Relaxed structures: PdSeI2

Films of PdSeI2 were cut with (010), (100) or (110) faces. Each has the bulk's composition, and bare surfaces. Indices refer to the conventional cell of the ordered crystal (P-1). The in-plane lattice was held at the bulk's, and all atoms relaxed.

The (010) surface of PdSeI2 (P-1), 12.8 Å film, relaxed in PBEsol (VASP):
16
Lattice="4.0695 0.0056 0 -1.3332 8.7552 0 0 0 25.3314" pbc="T T F"
I 1.684 2.549 6.689
I -0.828 8.595 8.024
Pd 1.802 4.623 8.25
Se 1.995 6.735 9.472
Se -0.29 4.239 9.563
I 2.567 2.134 10.824
Pd -0.317 6.14 11.093
I -0.282 8.496 12.426
I 1.452 5.243 12.905
Pd 1.488 7.598 14.239
I -0.063 2.849 14.507
Se 2.794 0.745 15.768
Se -0.824 7.004 15.859
Pd 0.702 0.36 17.082
I 1.998 5.144 17.308
I 0.819 2.435 18.643

The (100) surface of PdSeI2 (P-1), 12.3 Å film, relaxed in PBEsol (VASP):
24
Lattice="8.856 -0.0336 0 -2.6053 6.3359 0 0 0 24.0513" pbc="T T F"
I 2.302 0.236 6.878
I -0.89 2.189 7.006
Se 3.553 3.654 7.635
Pd 1.749 5.195 7.699
Se 0.64 3.385 8.791
I 5.463 4.81 8.955
Pd 2.641 1.96 9.132
I 5.092 0.794 9.407
I 1.654 0.092 10.74
Pd 1.378 5.131 10.937
I 7.592 2.264 11.189
Se 3.198 3.545 11.244
Se 0.509 3.787 12.807
I 4.972 5.034 12.862
Pd 2.33 2.201 13.114
I 4.659 0.905 13.312
I 1.221 0.202 14.645
Pd 1.066 5.372 14.92
I 7.101 2.489 15.096
Se 3.068 3.947 15.26
Pd 1.958 2.137 16.353
Se 0.154 3.678 16.416
I 4.598 5.143 17.045
I 4.011 0.761 17.173

The (110) surface of PdSeI2 (P-1), 10.7 Å film, relaxed in PBEsol (VASP):
24
Lattice="8.856 -0.0459 0 -1.9845 7.3619 0 0 0 23.0043" pbc="T T F"
I 0.632 1.898 6.311
Se 4.561 3.003 7.547
I 3.845 6.793 7.532
Pd 3.674 0.86 8.201
Pd 2.745 4.445 8.156
I 0.521 5.859 8.453
Se 1.76 2.294 8.676
I 6.42 3.355 9.316
I 6.231 7.282 9.966
Se 3.972 0.97 11.028
I 3.272 4.827 11.264
Pd 2.076 2.432 11.507
Pd 0.938 6.167 11.498
I -0.258 3.772 11.74
Se 1.027 0.267 11.976
I 5.639 1.271 13.038
I 5.45 5.198 13.688
Se 1.254 6.305 14.328
I 2.494 2.74 14.551
Pd 1.325 0.377 14.803
Pd 0.269 4.153 14.848
I 8.025 1.76 15.472
Se 7.309 5.549 15.458
I 2.383 6.7 16.693
